Relaxed crystal structures

Ir2VO6 (P42/mnm), relaxed in r2SCAN:
{"group": "P4_2/mnm", "cell": {"a": 4.484, "c": 9.282}, "sites": [["V", "2a", 0, 0, 0], ["Ir", "4e", 0, 0, 0.3319], ["O", "4f", 0.3022, 0.3022, 0], ["O", "8j", 0.307, 0.307, 0.3369]]}

Rh2VO6 (P42/mnm), relaxed in r2SCAN:
{"group": "P4_2/mnm", "cell": {"a": 4.513, "c": 8.978}, "sites": [["Rh", "4e", 0, 0, 0.3324], ["V", "2a", 0, 0, 0], ["O", "4f", 0.3, 0.3, 0], ["O", "8j", 0.3068, 0.3068, 0.3434]]}

RhVO4 (P43), relaxed in r2SCAN:
{"group": "P4_3", "cell": {"a": 6.529, "c": 5.799}, "sites": [["Rh", "4a", 0.2492, 0.2449, 0], ["V", "4a", 0.2204, 0.733, 0.7729], ["O", "4a", 0.0543, 0.2473, 0.7301], ["O", "4a", 0.0561, 0.2491, 0.2674], ["O", "4a", 0.2475, 0.5699, 0.5277], ["O", "4a", 0.2453, 0.5452, 0.9891]]}

RhVO4 (P2/c), relaxed in r2SCAN:
{"group": "P2/c", "cell": {"a": 4.362, "b": 5.552, "c": 4.89, "beta": 89.66}, "sites": [["Rh", "2f", 0.5, 0.6486, 0.25], ["V", "2e", 0, 0.1603, 0.25], ["O", "4g", 0.2244, 0.1078, 0.9295], ["O", "4g", 0.2537, 0.3764, 0.4079]]}

RhVO4 (P-1), relaxed in r2SCAN:
{"group": "P-1", "cell": {"a": 4.372, "b": 5.547, "c": 4.917, "alpha": 88.95, "beta": 90.11, "gamma": 88.49}, "sites": [["Rh", "2i", 0.498, 0.6473, 0.2473], ["V", "2i", 0.0312, 0.1585, 0.2472], ["O", "2i", 0.2279, 0.1131, 0.9339], ["O", "2i", 0.7775, 0.1059, 0.5762], ["O", "2i", 0.2559, 0.3769, 0.4072], ["O", "2i", 0.7469, 0.3757, 0.0918]]}

Rh3V2O10 (P42/mnm), relaxed in r2SCAN:
{"group": "P4_2/mnm", "cell": {"a": 4.521, "c": 14.835}, "sites": [["Rh", "2a", 0, 0, 0], ["Rh", "4e", 0, 0, 0.2006], ["V", "4e", 0, 0, 0.3976], ["O", "4f", 0.3126, 0.3126, 0], ["O", "8j", 0.3045, 0.3045, 0.1926], ["O", "8j", 0.2974, 0.2974, 0.4005]]}

Rh3V2O10 (P21/c), relaxed in r2SCAN:
{"group": "P2_1/n", "cell": {"a": 4.523, "b": 4.519, "c": 14.886, "beta": 90.68}, "sites": [["Rh", "2a", 0, 0, 0], ["Rh", "4e", -0.0078, -0.0135, 0.2005], ["V", "4e", 0.0225, 0.9746, 0.3971], ["O", "4e", 0.3132, 0.3129, 0.0017], ["O", "4e", 0.3016, 0.2923, 0.1937], ["O", "4e", 0.3088, 0.3165, 0.8072], ["O", "4e", 0.305, 0.2856, 0.4004], ["O", "4e", 0.29, 0.3085, 0.5997]]}

Rh7V3O20 (Cmmm), relaxed in r2SCAN:
{"group": "Cmmm", "cell": {"a": 6.386, "b": 6.375, "c": 15.005}, "sites": [["V", "2a", 0, 0, 0], ["V", "4l", 0, 0.5, 0.2976], ["Rh", "4k", 0, 0, 0.1987], ["Rh", "4k", 0, 0, 0.3986], ["Rh", "4l", 0, 0.5, 0.1004], ["Rh", "2c", 0.5, 0, 0.5], ["O", "4g", 0.3005, 0, 0], ["O", "8o", 0.3055, 0, 0.2059], ["O", "8o", 0.3096, 0, 0.3935], ["O", "8n", 0, 0.1931, 0.0936], ["O", "8n", 0, 0.2003, 0.299], ["O", "4j", 0, 0.1958, 0.5]]}

Pd2VO6 (P42/mnm), relaxed in r2SCAN:
{"group": "P4_2/mnm", "cell": {"a": 4.522, "c": 9.105}, "sites": [["V", "2a", 0, 0, 0], ["Pd", "4e", 0, 0, 0.3327], ["O", "4f", 0.2994, 0.2994, 0], ["O", "8j", 0.3108, 0.3108, 0.3409]]}

RhVO4 (Pnc2), relaxed in SCAN:
{"group": "Pnc2", "cell": {"a": 4.888, "b": 4.371, "c": 5.61}, "sites": [["V", "2a", 0, 0, 0.18], ["Rh", "2b", 0.5, 0, 0.846], ["O", "4c", 0.6916, 0.2242, 0.1047], ["O", "4c", 0.1573, 0.2574, 0.3689]]}

RhVO4 (Pnc2), relaxed in r2SCAN:
{"group": "Pnc2", "cell": {"a": 4.894, "b": 4.381, "c": 5.619}, "sites": [["V", "2a", 0, 0, 0.18], ["Rh", "2b", 0.5, 0, 0.8461], ["O", "4c", 0.6913, 0.2243, 0.1048], ["O", "4c", 0.1575, 0.2575, 0.3684]]}

RhVO4 (Cmcm), relaxed in r2SCAN:
{"group": "Cmcm", "cell": {"a": 5.555, "b": 8.363, "c": 6.203}, "sites": [["Rh", "4a", 0, 0, 0], ["V", "4c", 0, 0.3536, 0.25], ["O", "8f", 0, 0.2356, 0.0357], ["O", "8g", 0.2344, 0.9779, 0.25]]}
